Relaxed structures: Pnma Ni2Si(001) on Pnma SrCaSn(100)

5 cells of Ni2Si(001) on 2 of SrCaSn(100), with [100] along [010]; the film is strained by +4.7% and +3.9% in the plane and −3.0% along its normal. The learned potential PET-MAD placed the film on the substrate, for up to three pairs of terminations. DFT then relaxed up to 6 Å on each side of the interface, with the rest of the substrate held and the rest of the film rigid, and the same atoms of each slab alone.

The interface (24 Ca, 80 Ni, 40 Si, 24 Sn and 24 Sr atoms), relaxed in r2SCAN+rVV10:
192
Lattice="5.1412 0 0 0 19.2137 0 0 0 51.2" pbc="T T F"
Sr 1.284 7.885 6.727
Sr 1.284 17.492 6.727
Ca 1.282 3.959 7.361
Ca 1.282 13.566 7.361
Sn 3.857 5.95 7.981
Sn 3.857 15.557 7.981
Sn 1.285 1.097 8.572
Sn 1.285 10.704 8.572
Ca 3.857 9.056 9.217
Ca 3.857 18.663 9.217
Sr 3.857 3.086 10.187
Sr 3.857 12.693 10.187
Sr 1.288 6.578 10.616
Sr 1.288 16.185 10.616
Ca 1.284 0.694 11.727
Ca 1.284 10.301 11.727
Sn 3.856 8.554 12.427
Sn 3.856 18.161 12.427
Sn 1.285 3.751 12.661
Sn 1.285 13.357 12.661
Ca 3.856 5.484 13.394
Ca 3.856 15.09 13.394
Sr 3.856 1.752 14.467
Sr 3.856 11.358 14.467
Sr 1.285 7.855 14.83
Sr 1.285 17.462 14.83
Ca 1.285 4.123 15.903
Ca 1.285 13.73 15.903
Sn 3.856 5.856 16.636
Sn 3.856 15.463 16.636
Sn 1.285 1.053 16.869
Sn 1.285 10.66 16.869
Ca 3.856 8.927 17.602
Ca 3.856 18.534 17.602
Sr 3.856 3.052 18.675
Sr 3.856 12.659 18.675
Sr 1.285 6.555 19.039
Sr 1.285 16.162 19.039
Ca 1.285 0.68 20.112
Ca 1.285 10.287 20.112
Sn 3.856 8.554 20.845
Sn 3.856 18.161 20.845
Sn 1.285 3.751 21.078
Sn 1.285 13.357 21.078
Ca 3.856 5.484 21.811
Ca 3.856 15.09 21.811
Sr 3.856 1.752 22.884
Sr 3.856 11.358 22.884
Sr 1.285 7.855 23.247
Sr 1.285 17.462 23.247
Ca 1.285 4.123 24.32
Ca 1.285 13.73 24.32
Sn 3.856 5.856 25.053
Sn 3.856 15.463 25.053
Sn 1.285 1.053 25.287
Sn 1.285 10.66 25.287
Ca 3.854 8.927 25.527
Ca 3.848 18.516 26.264
Sr 3.872 3.075 26.948
Sr 3.853 12.355 27.051
Sr 1.283 6.401 27.41
Sr 1.293 15.718 27.913
Sn 3.854 8.27 28.333
Ca 1.293 9.833 28.35
Ca 1.215 0.415 29.433
Sn 1.258 12.675 29.71
Sn 1.145 4.367 30.015
Sr 3.783 2.48 30.575
Ca 3.804 6.408 30.646
Sr 3.898 10.43 30.626
Ca 3.856 14.32 30.659
Sn 3.809 17.869 30.716
Ni 1.132 17.91 31.838
Ni 1.169 2.597 31.975
Ni 1.174 6.314 32
Ni 1.227 10.522 32.007
Ni 1.206 14.083 31.955
Si 2.095 8.405 32.425
Si 2.182 0.638 32.484
Si 2.226 16.031 32.488
Si 2.439 4.484 32.571
Si 2.478 12.295 32.605
Ni 4.714 0.577 32.72
Ni 4.739 4.471 32.794
Ni 4.776 8.363 32.824
Ni 4.705 16.119 32.757
Ni 4.745 12.287 32.862
Ni 3.045 2.509 33.646
Ni 3.048 6.516 33.6
Ni 3.056 10.242 33.643
Ni 2.984 17.966 33.577
Ni 3.072 14.225 33.666
Si 0.127 2.527 33.972
Si 0.133 6.432 33.986
Si 0.154 10.281 33.975
Si 0.174 14.207 33.974
Si 0.119 17.971 33.997
Ni 1.442 4.489 34.61
Ni 1.446 12.218 34.629
Ni 1.449 0.639 34.654
Ni 1.47 8.351 34.671
Ni 1.451 16.1 34.652
Ni 4.041 0.653 35.233
Ni 4.026 4.516 35.244
Ni 4.045 8.356 35.257
Ni 4.022 12.205 35.275
Ni 4.038 16.068 35.252
Si 2.728 6.432 35.84
Si 2.73 17.965 35.846
Si 2.73 2.59 35.871
Si 2.724 10.274 35.862
Si 2.728 14.123 35.882
Ni 0.446 2.584 36.186
Ni 0.445 6.426 36.194
Ni 0.44 10.279 36.19
Ni 0.447 14.127 36.187
Ni 0.442 17.967 36.204
Ni 2.195 0.664 37.036
Ni 2.184 4.517 37.027
Ni 2.194 8.348 37.043
Ni 2.177 12.191 37.037
Ni 2.189 16.045 37.039
Si 5.04 0.668 37.349
Si 5.04 4.511 37.349
Si 5.04 8.354 37.349
Si 5.04 12.197 37.349
Si 5.04 16.039 37.349
Ni 3.734 2.582 37.97
Ni 3.734 6.425 37.97
Ni 3.734 10.267 37.97
Ni 3.734 14.11 37.97
Ni 3.734 17.953 37.97
Ni 1.161 2.585 38.621
Ni 1.161 6.428 38.621
Ni 1.161 10.271 38.621
Ni 1.161 14.113 38.621
Ni 1.161 17.956 38.621
Si 2.466 0.67 39.242
Si 2.466 4.513 39.242
Si 2.466 8.356 39.242
Si 2.466 12.199 39.242
Si 2.466 16.041 39.242
Ni 4.765 0.648 39.579
Ni 4.765 4.491 39.579
Ni 4.765 8.334 39.579
Ni 4.765 12.177 39.579
Ni 4.765 16.019 39.579
Ni 3.044 2.586 40.385
Ni 3.044 6.429 40.385
Ni 3.044 10.271 40.385
Ni 3.044 14.114 40.385
Ni 3.044 17.957 40.385
Si 0.18 2.577 40.772
Si 0.18 6.419 40.772
Si 0.18 10.262 40.772
Si 0.18 14.105 40.772
Si 0.18 17.947 40.772
Ni 1.497 0.66 41.351
Ni 1.497 4.503 41.351
Ni 1.497 8.345 41.351
Ni 1.497 12.188 41.351
Ni 1.497 16.031 41.351
Ni 4.069 0.658 41.964
Ni 4.069 4.501 41.964
Ni 4.069 8.344 41.964
Ni 4.069 12.187 41.964
Ni 4.069 16.029 41.964
Si 2.704 2.583 42.579
Si 2.704 6.426 42.579
Si 2.704 10.269 42.579
Si 2.704 14.112 42.579
Si 2.704 17.954 42.579
Ni 0.52 2.582 43.027
Ni 0.52 6.425 43.027
Ni 0.52 10.268 43.027
Ni 0.52 14.11 43.027
Ni 0.52 17.953 43.027
Ni 2.158 0.662 43.782
Ni 2.158 4.505 43.782
Ni 2.158 8.348 43.782
Ni 2.158 12.19 43.782
Ni 2.158 16.033 43.782
Si 4.936 0.663 44.142
Si 4.936 4.506 44.142
Si 4.936 8.348 44.142
Si 4.936 12.191 44.142
Si 4.936 16.034 44.142
Ni 3.741 2.584 44.504
Ni 3.741 6.427 44.504
Ni 3.741 10.27 44.504
Ni 3.741 14.113 44.504
Ni 3.741 17.955 44.504

The strained slab of Pnma Ni2Si(001) alone (80 Ni and 40 Si atoms), relaxed in r2SCAN+rVV10:
120
Lattice="5.1412 0 0 0 19.2137 0 0 0 25.6" pbc="T T F"
Ni 1.13 2.599 6.598
Ni 1.13 6.438 6.598
Ni 1.13 10.284 6.598
Ni 1.13 14.124 6.598
Ni 1.129 17.969 6.598
Si 2.338 0.676 6.959
Si 2.341 4.518 6.959
Si 2.336 8.361 6.959
Si 2.341 12.204 6.959
Si 2.336 16.047 6.959
Ni 4.684 0.675 7.339
Ni 4.684 4.518 7.339
Ni 4.685 8.361 7.339
Ni 4.684 12.203 7.339
Ni 4.684 16.046 7.339
Ni 3.05 2.596 8.084
Ni 3.05 6.441 8.084
Ni 3.05 10.281 8.084
Ni 3.049 14.126 8.084
Ni 3.049 17.968 8.083
Si 0.098 2.596 8.52
Si 0.098 6.439 8.52
Si 0.097 10.281 8.52
Si 0.097 14.124 8.52
Si 0.097 17.967 8.52
Ni 1.469 0.674 9.123
Ni 1.469 4.518 9.122
Ni 1.469 8.361 9.123
Ni 1.469 12.203 9.122
Ni 1.468 16.045 9.123
Ni 4.032 0.675 9.769
Ni 4.032 4.517 9.769
Ni 4.032 8.36 9.769
Ni 4.032 12.203 9.769
Ni 4.032 16.046 9.769
Si 2.711 2.595 10.332
Si 2.71 6.437 10.332
Si 2.711 10.28 10.332
Si 2.711 14.123 10.332
Si 2.71 17.966 10.331
Ni 0.442 2.596 10.706
Ni 0.442 6.439 10.706
Ni 0.442 10.282 10.706
Ni 0.442 14.124 10.706
Ni 0.442 17.967 10.706
Ni 2.171 0.672 11.536
Ni 2.171 4.515 11.536
Ni 2.171 8.358 11.536
Ni 2.171 12.2 11.536
Ni 2.171 16.043 11.536
Si 5.021 0.674 11.853
Si 5.021 4.517 11.853
Si 5.021 8.36 11.853
Si 5.021 12.202 11.853
Si 5.021 16.045 11.853
Ni 3.715 2.587 12.474
Ni 3.715 6.43 12.474
Ni 3.715 10.273 12.474
Ni 3.715 14.116 12.474
Ni 3.715 17.958 12.474
Ni 1.142 2.591 13.124
Ni 1.142 6.434 13.124
Ni 1.142 10.276 13.124
Ni 1.142 14.119 13.124
Ni 1.142 17.962 13.124
Si 2.447 0.676 13.746
Si 2.447 4.519 13.746
Si 2.447 8.362 13.746
Si 2.447 12.204 13.746
Si 2.447 16.047 13.746
Ni 4.746 0.654 14.083
Ni 4.746 4.497 14.083
Ni 4.746 8.34 14.083
Ni 4.746 12.182 14.083
Ni 4.746 16.025 14.083
Ni 3.025 2.592 14.889
Ni 3.025 6.434 14.889
Ni 3.025 10.277 14.889
Ni 3.025 14.12 14.889
Ni 3.025 17.963 14.889
Si 0.161 2.582 15.276
Si 0.161 6.425 15.276
Si 0.161 10.268 15.276
Si 0.161 14.11 15.276
Si 0.161 17.953 15.276
Ni 1.478 0.665 15.855
Ni 1.478 4.508 15.855
Ni 1.478 8.351 15.855
Ni 1.478 12.194 15.855
Ni 1.478 16.036 15.855
Ni 4.051 0.664 16.468
Ni 4.051 4.507 16.468
Ni 4.051 8.35 16.468
Ni 4.051 12.192 16.468
Ni 4.051 16.035 16.468
Si 2.685 2.589 17.083
Si 2.685 6.432 17.083
Si 2.685 10.274 17.083
Si 2.685 14.117 17.083
Si 2.685 17.96 17.083
Ni 0.501 2.588 17.531
Ni 0.501 6.431 17.531
Ni 0.501 10.273 17.531
Ni 0.501 14.116 17.531
Ni 0.501 17.959 17.531
Ni 2.139 0.668 18.285
Ni 2.139 4.511 18.285
Ni 2.139 8.353 18.285
Ni 2.139 12.196 18.285
Ni 2.139 16.039 18.285
Si 4.917 0.669 18.646
Si 4.917 4.511 18.646
Si 4.917 8.354 18.646
Si 4.917 12.197 18.646
Si 4.917 16.04 18.646
Ni 3.722 2.59 19.008
Ni 3.722 6.433 19.008
Ni 3.722 10.276 19.008
Ni 3.722 14.118 19.008
Ni 3.722 17.961 19.008

The interface (24 Ca, 80 Ni, 40 Si, 24 Sn and 24 Sr atoms), relaxed in r2SCAN+rVV10:
192
Lattice="5.1412 0 0 0 19.2137 0 0 0 51.2" pbc="T T F"
Sr 1.284 7.885 6.705
Sr 1.284 17.492 6.705
Ca 1.282 3.959 7.339
Ca 1.282 13.566 7.339
Sn 3.857 5.95 7.959
Sn 3.857 15.557 7.959
Sn 1.285 1.097 8.55
Sn 1.285 10.704 8.55
Ca 3.857 9.056 9.195
Ca 3.857 18.663 9.195
Sr 3.857 3.086 10.165
Sr 3.857 12.693 10.165
Sr 1.288 6.578 10.595
Sr 1.288 16.185 10.595
Ca 1.284 0.694 11.705
Ca 1.284 10.301 11.705
Sn 3.856 8.554 12.406
Sn 3.856 18.161 12.406
Sn 1.285 3.751 12.639
Sn 1.285 13.357 12.639
Ca 3.856 5.484 13.372
Ca 3.856 15.09 13.372
Sr 3.856 1.752 14.445
Sr 3.856 11.358 14.445
Sr 1.285 7.855 14.809
Sr 1.285 17.462 14.809
Ca 1.285 4.123 15.881
Ca 1.285 13.73 15.881
Sn 3.856 5.856 16.614
Sn 3.856 15.463 16.614
Sn 1.285 1.053 16.848
Sn 1.285 10.66 16.848
Ca 3.856 8.927 17.581
Ca 3.856 18.534 17.581
Sr 3.856 3.052 18.654
Sr 3.856 12.659 18.654
Sr 1.285 6.555 19.017
Sr 1.285 16.162 19.017
Ca 1.285 0.68 20.09
Ca 1.285 10.287 20.09
Sn 3.856 8.554 20.823
Sn 3.856 18.161 20.823
Sn 1.285 3.751 21.056
Sn 1.285 13.357 21.056
Ca 3.856 5.484 21.789
Ca 3.856 15.09 21.789
Sr 3.856 1.752 22.862
Sr 3.856 11.358 22.862
Sr 1.285 7.855 23.226
Sr 1.285 17.462 23.226
Ca 1.285 4.123 24.299
Ca 1.285 13.73 24.299
Sn 3.856 5.856 25.031
Sn 3.856 15.463 25.031
Sn 1.285 1.053 25.265
Sn 1.285 10.66 25.265
Ca 3.839 18.513 25.894
Ca 3.865 8.887 26.117
Sr 3.838 2.934 26.991
Sr 3.879 12.728 27.026
Sr 1.289 16.133 27.345
Sr 1.278 6.439 27.666
Ca 1.225 0.395 28.449
Ca 1.308 10.246 28.62
Sn 3.791 18.003 28.91
Sn 1.26 3.435 29.318
Sn 1.351 13.422 29.344
Sn 3.879 8.347 29.512
Ca 3.923 15.339 30.255
Ca 3.855 5.137 30.432
Sr 3.692 1.468 30.715
Sr 3.882 11.483 30.85
Ni 1.626 8.767 31.075
Ni 3.668 17.921 31.597
Ni 3.474 7.317 31.91
Si 1.117 14.282 32.046
Si 0.98 3.244 32.078
Si 1.167 6.892 32.239
Si 1.477 18.25 32.256
Si 1.336 10.589 32.38
Ni 3.419 14.235 32.516
Ni 3.412 3.293 32.644
Ni 0.174 16.288 32.922
Ni 5.115 5.086 33.009
Ni 5.121 8.795 33.009
Ni 0.37 1.138 33.103
Ni 0.095 12.566 33.173
Ni 2.478 5.309 33.37
Ni 2.703 16.484 33.445
Ni 2.529 12.29 33.511
Ni 2.805 0.919 33.593
Ni 2.506 8.847 33.621
Si 4.13 18.302 33.801
Si 3.875 6.906 34.127
Si 3.903 10.623 34.072
Ni 1.529 3.105 34.317
Ni 1.457 14.485 34.351
Si 4.275 14.583 34.45
Si 4.36 2.785 34.499
Ni 0.98 6.895 34.549
Ni 1.185 18.314 34.506
Ni 0.973 10.64 34.601
Ni 4.389 4.929 35.341
Ni 4.555 16.601 35.344
Ni 4.562 0.757 35.388
Ni 4.416 8.759 35.356
Ni 4.36 12.504 35.394
Si 1.699 1.081 35.603
Si 1.647 4.948 35.619
Si 1.735 16.408 35.616
Si 1.556 8.746 35.721
Si 1.589 12.591 35.657
Ni 2.985 2.959 36.331
Ni 2.893 6.854 36.282
Ni 2.885 10.635 36.294
Ni 2.977 14.516 36.326
Ni 2.939 18.332 36.314
Ni 0.406 2.94 36.749
Ni 0.393 14.504 36.798
Ni 0.337 6.797 36.973
Ni 0.332 10.649 36.99
Ni 0.398 18.306 36.99
Si 4.198 1.038 37.555
Si 4.198 4.88 37.555
Si 4.198 8.723 37.555
Si 4.198 12.566 37.555
Si 4.198 16.409 37.555
Ni 1.902 1.059 37.894
Ni 1.902 4.901 37.894
Ni 1.902 8.744 37.894
Ni 1.902 12.587 37.894
Ni 1.902 16.43 37.894
Ni 3.63 2.974 38.719
Ni 3.63 6.816 38.719
Ni 3.63 10.659 38.719
Ni 3.63 14.502 38.719
Ni 3.63 18.344 38.719
Si 1.332 2.995 39.058
Si 1.332 6.838 39.058
Si 1.332 10.681 39.058
Si 1.332 14.523 39.058
Si 1.332 18.366 39.058
Ni 0.026 1.066 39.679
Ni 0.026 4.909 39.679
Ni 0.026 8.751 39.679
Ni 0.026 12.594 39.679
Ni 0.026 16.437 39.679
Ni 2.594 1.063 40.29
Ni 2.594 4.906 40.29
Ni 2.594 8.749 40.29
Ni 2.594 12.592 40.29
Ni 2.594 16.434 40.29
Si 3.857 2.988 40.981
Si 3.857 6.831 40.981
Si 3.857 10.674 40.981
Si 3.857 14.516 40.981
Si 3.857 18.359 40.981
Ni 1.054 2.988 41.276
Ni 1.054 6.831 41.276
Ni 1.054 10.674 41.276
Ni 1.054 14.516 41.276
Ni 1.054 18.359 41.276
Ni 4.45 1.067 42.071
Ni 4.45 4.91 42.071
Ni 4.45 8.752 42.071
Ni 4.45 12.595 42.071
Ni 4.45 16.438 42.071
Si 1.645 1.068 42.388
Si 1.645 4.91 42.388
Si 1.645 8.753 42.388
Si 1.645 12.596 42.388
Si 1.645 16.439 42.388
Ni 2.949 2.987 43.214
Ni 2.949 6.83 43.214
Ni 2.949 10.673 43.214
Ni 2.949 14.516 43.214
Ni 2.949 18.358 43.214
Ni 0.296 2.989 43.649
Ni 0.296 6.831 43.649
Ni 0.296 10.674 43.649
Ni 0.296 14.517 43.649
Ni 0.296 18.36 43.649
Si 4.167 1.067 44.304
Si 4.167 4.909 44.304
Si 4.167 8.752 44.304
Si 4.167 12.595 44.304
Si 4.167 16.438 44.304
Ni 1.791 1.063 44.508
Ni 1.791 4.906 44.508
Ni 1.791 8.749 44.508
Ni 1.791 12.592 44.508
Ni 1.791 16.434 44.508

The strained slab of Pnma Ni2Si(001) alone (80 Ni and 40 Si atoms), relaxed in r2SCAN+rVV10:
120
Lattice="5.1412 0 0 0 19.2137 0 0 0 25.6" pbc="T T F"
Ni 3.603 2.953 6.6
Ni 3.603 6.795 6.6
Ni 3.603 10.638 6.6
Ni 3.603 14.481 6.6
Ni 3.603 18.324 6.6
Si 1.248 2.953 6.821
Si 1.248 6.796 6.821
Si 1.248 10.638 6.821
Si 1.248 14.481 6.821
Si 1.248 18.324 6.821
Ni 5.115 1.032 7.44
Ni 5.115 4.875 7.44
Ni 5.115 8.717 7.44
Ni 5.115 12.56 7.44
Ni 5.115 16.403 7.44
Ni 2.467 1.031 7.909
Ni 2.467 4.874 7.909
Ni 2.467 8.716 7.909
Ni 2.467 12.559 7.909
Ni 2.467 16.402 7.909
Si 3.831 2.952 8.718
Si 3.831 6.795 8.718
Si 3.831 10.638 8.718
Si 3.831 14.48 8.718
Si 3.831 18.323 8.718
Ni 1.007 2.953 9.05
Ni 1.007 6.796 9.05
Ni 1.007 10.639 9.05
Ni 1.007 14.482 9.05
Ni 1.007 18.324 9.05
Ni 4.431 1.031 9.827
Ni 4.431 4.874 9.827
Ni 4.431 8.716 9.827
Ni 4.431 12.559 9.827
Ni 4.431 16.402 9.827
Si 1.611 1.033 10.145
Si 1.611 4.876 10.145
Si 1.611 8.718 10.145
Si 1.611 12.561 10.145
Si 1.611 16.404 10.145
Ni 2.882 2.957 10.795
Ni 2.882 6.8 10.795
Ni 2.882 10.642 10.795
Ni 2.882 14.485 10.795
Ni 2.882 18.328 10.795
Ni 0.312 2.949 11.461
Ni 0.312 6.792 11.461
Ni 0.312 10.635 11.461
Ni 0.312 14.478 11.461
Ni 0.312 18.32 11.461
Si 4.158 1.024 12.049
Si 4.158 4.867 12.049
Si 4.158 8.709 12.049
Si 4.158 12.552 12.049
Si 4.158 16.395 12.049
Ni 1.863 1.045 12.389
Ni 1.863 4.888 12.389
Ni 1.863 8.73 12.389
Ni 1.863 12.573 12.389
Ni 1.863 16.416 12.389
Ni 3.59 2.96 13.214
Ni 3.59 6.802 13.214
Ni 3.59 10.645 13.214
Ni 3.59 14.488 13.214
Ni 3.59 18.331 13.214
Si 1.292 2.981 13.552
Si 1.292 6.824 13.552
Si 1.292 10.667 13.552
Si 1.292 14.509 13.552
Si 1.292 18.352 13.552
Ni 5.128 1.052 14.173
Ni 5.128 4.895 14.173
Ni 5.128 8.737 14.173
Ni 5.128 12.58 14.173
Ni 5.128 16.423 14.173
Ni 2.554 1.05 14.785
Ni 2.554 4.892 14.785
Ni 2.554 8.735 14.785
Ni 2.554 12.578 14.785
Ni 2.554 16.421 14.785
Si 3.817 2.974 15.475
Si 3.817 6.817 15.475
Si 3.817 10.66 15.475
Si 3.817 14.502 15.475
Si 3.817 18.345 15.475
Ni 1.014 2.974 15.77
Ni 1.014 6.817 15.77
Ni 1.014 10.66 15.77
Ni 1.014 14.502 15.77
Ni 1.014 18.345 15.77
Ni 4.41 1.053 16.566
Ni 4.41 4.896 16.566
Ni 4.41 8.738 16.566
Ni 4.41 12.581 16.566
Ni 4.41 16.424 16.566
Si 1.605 1.054 16.882
Si 1.605 4.896 16.882
Si 1.605 8.739 16.882
Si 1.605 12.582 16.882
Si 1.605 16.425 16.882
Ni 2.909 2.974 17.708
Ni 2.909 6.816 17.708
Ni 2.909 10.659 17.708
Ni 2.909 14.502 17.708
Ni 2.909 18.344 17.708
Ni 0.256 2.975 18.143
Ni 0.256 6.817 18.143
Ni 0.256 10.66 18.143
Ni 0.256 14.503 18.143
Ni 0.256 18.346 18.143
Si 4.127 1.053 18.799
Si 4.127 4.896 18.799
Si 4.127 8.738 18.799
Si 4.127 12.581 18.799
Si 4.127 16.424 18.799
Ni 1.752 1.05 19.002
Ni 1.752 4.892 19.002
Ni 1.752 8.735 19.002
Ni 1.752 12.578 19.002
Ni 1.752 16.421 19.002

The interface (24 Ca, 80 Ni, 40 Si, 24 Sn and 24 Sr atoms), relaxed in r2SCAN+rVV10:
192
Lattice="5.1412 0 0 0 19.2137 0 0 0 51.84" pbc="T T F"
Sr 1.284 7.885 6.784
Sr 1.284 17.492 6.784
Ca 1.282 3.959 7.418
Ca 1.282 13.566 7.418
Sn 3.857 5.95 8.038
Sn 3.857 15.557 8.038
Sn 1.285 1.097 8.629
Sn 1.285 10.704 8.629
Ca 3.857 9.056 9.274
Ca 3.857 18.663 9.274
Sr 3.857 3.086 10.244
Sr 3.857 12.693 10.244
Sr 1.288 6.578 10.673
Sr 1.288 16.185 10.673
Ca 1.284 0.694 11.784
Ca 1.284 10.301 11.784
Sn 3.856 8.554 12.485
Sn 3.856 18.161 12.485
Sn 1.285 3.751 12.718
Sn 1.285 13.357 12.718
Ca 3.856 5.484 13.451
Ca 3.856 15.09 13.451
Sr 3.856 1.752 14.524
Sr 3.856 11.358 14.524
Sr 1.285 7.855 14.887
Sr 1.285 17.462 14.887
Ca 1.285 4.123 15.96
Ca 1.285 13.73 15.96
Sn 3.856 5.856 16.693
Sn 3.856 15.463 16.693
Sn 1.285 1.053 16.927
Sn 1.285 10.66 16.927
Ca 3.856 8.927 17.659
Ca 3.856 18.534 17.659
Sr 3.856 3.052 18.732
Sr 3.856 12.659 18.732
Sr 1.285 6.555 19.096
Sr 1.285 16.162 19.096
Ca 1.285 0.68 20.169
Ca 1.285 10.287 20.169
Sn 3.856 8.554 20.902
Sn 3.856 18.161 20.902
Sn 1.285 3.751 21.135
Sn 1.285 13.357 21.135
Ca 3.856 5.484 21.868
Ca 3.856 15.09 21.868
Sr 3.856 1.752 22.941
Sr 3.856 11.358 22.941
Sr 1.285 7.855 23.305
Sr 1.285 17.462 23.305
Ca 1.285 4.123 24.377
Ca 1.285 13.73 24.377
Sn 3.856 5.856 25.11
Sn 3.856 15.463 25.11
Sn 1.285 1.053 25.344
Sn 1.285 10.66 25.344
Ca 3.854 8.927 25.739
Ca 3.815 18.521 26.378
Sr 3.866 3.134 27.154
Sr 3.909 12.437 27.152
Sr 1.305 6.631 27.395
Sr 1.275 15.815 27.779
Ca 1.323 10.012 28.477
Sn 3.876 8.511 28.676
Sn 1.488 12.919 29.602
Sn 1.381 4.28 29.65
Sn 3.458 17.329 30.05
Ca 0.909 18.973 30.331
Sr 3.874 2.732 30.931
Ca 3.926 6.521 30.878
Ca 4.061 14.433 30.876
Sr 3.923 10.829 30.951
Si 1.506 4.856 32.325
Si 1.526 12.781 32.317
Si 1.822 16.67 32.361
Si 1.671 8.803 32.464
Si 1.687 1.181 32.663
Ni 4.521 16.661 32.665
Ni 4.488 4.933 33.042
Ni 4.538 8.799 32.965
Ni 4.543 1.096 33.072
Ni 4.558 12.749 33.084
Ni 1.059 14.748 33.438
Ni 1.02 6.853 33.488
Ni 1.063 10.779 33.495
Ni 1.013 18.429 33.638
Ni 0.942 3.07 33.689
Si 3.919 14.729 33.92
Si 3.796 18.398 33.922
Si 3.785 3.03 34.016
Si 3.845 6.903 33.971
Si 3.929 10.755 34.041
Ni 2.547 12.735 34.45
Ni 2.522 4.985 34.49
Ni 2.61 16.526 34.525
Ni 2.59 8.841 34.569
Ni 2.637 1.106 34.685
Ni 0.042 16.503 35.192
Ni 0.074 8.845 35.31
Ni 0.12 1.153 35.37
Ni 0.073 5.018 35.35
Ni 0.083 12.638 35.373
Si 1.386 6.922 35.787
Si 1.398 10.752 35.791
Si 1.367 14.587 35.755
Si 1.415 3.083 35.891
Si 1.401 18.418 35.87
Ni 3.66 14.587 36.15
Ni 3.692 3.075 36.217
Ni 3.661 6.913 36.187
Ni 3.649 10.751 36.223
Ni 3.705 18.407 36.181
Ni 1.96 5.014 37.026
Ni 1.942 8.826 37.028
Ni 1.959 12.68 37.011
Ni 1.938 16.482 36.998
Ni 1.965 1.136 37.064
Si 4.237 16.488 37.341
Si 4.213 1.129 37.379
Si 4.212 4.998 37.391
Si 4.214 8.824 37.37
Si 4.202 12.68 37.389
Ni 0.408 3.057 37.971
Ni 0.408 6.9 37.971
Ni 0.408 10.743 37.971
Ni 0.408 14.585 37.971
Ni 0.408 18.428 37.971
Ni 2.98 3.059 38.618
Ni 2.98 6.902 38.618
Ni 2.98 10.745 38.618
Ni 2.98 14.587 38.618
Ni 2.98 18.43 38.618
Si 1.671 1.144 39.24
Si 1.671 4.987 39.24
Si 1.671 8.83 39.24
Si 1.671 12.673 39.24
Si 1.671 16.515 39.24
Ni 4.516 1.124 39.579
Ni 4.516 4.966 39.579
Ni 4.516 8.809 39.579
Ni 4.516 12.652 39.579
Ni 4.516 16.494 39.579
Ni 1.103 3.062 40.401
Ni 1.103 6.904 40.401
Ni 1.103 10.747 40.401
Ni 1.103 14.59 40.401
Ni 1.103 18.432 40.401
Si 3.958 3.049 40.703
Si 3.958 6.891 40.703
Si 3.958 10.734 40.703
Si 3.958 14.577 40.703
Si 3.958 18.419 40.703
Ni 2.608 1.135 41.363
Ni 2.608 4.978 41.363
Ni 2.608 8.82 41.363
Ni 2.608 12.663 41.363
Ni 2.608 16.506 41.363
Ni 0.043 1.131 42.033
Ni 0.043 4.974 42.033
Ni 0.043 8.817 42.033
Ni 0.043 12.66 42.033
Ni 0.043 16.502 42.033
Si 1.399 3.053 42.62
Si 1.399 6.896 42.62
Si 1.399 10.738 42.62
Si 1.399 14.581 42.62
Si 1.399 18.424 42.62
Ni 3.65 3.053 42.859
Ni 3.65 6.896 42.859
Ni 3.65 10.739 42.859
Ni 3.65 14.581 42.859
Ni 3.65 18.424 42.859
Ni 1.878 1.132 43.846
Ni 1.878 4.975 43.846
Ni 1.878 8.818 43.846
Ni 1.878 12.66 43.846
Ni 1.878 16.503 43.846
Si 4.173 1.132 44.307
Si 4.173 4.975 44.307
Si 4.173 8.818 44.307
Si 4.173 12.66 44.307
Si 4.173 16.503 44.307
Ni 0.333 3.054 44.557
Ni 0.333 6.897 44.557
Ni 0.333 10.74 44.557
Ni 0.333 14.583 44.557
Ni 0.333 18.425 44.557
Ni 2.898 3.054 45.04
Ni 2.898 6.896 45.04
Ni 2.898 10.739 45.04
Ni 2.898 14.582 45.04
Ni 2.898 18.425 45.04
